Relaxed crystal structures

CrGa2 (I4/mmm), relaxed in r2SCAN:
{"group": "I4/mmm", "cell": {"a": 3.305, "c": 8.64}, "sites": [["Cr", "2a", 0, 0, 0], ["Ga", "4e", 0, 0, 0.3305]]}

Ti5Cr (Cmmm), relaxed in r2SCAN:
{"group": "Cmmm", "cell": {"a": 4.59, "b": 13.758, "c": 3.234}, "sites": [["Ti", "2a", 0, 0, 0], ["Ti", "4i", 0, 0.3367, 0], ["Ti", "4j", 0, 0.1655, 0.5], ["Cr", "2c", 0.5, 0, 0.5]]}
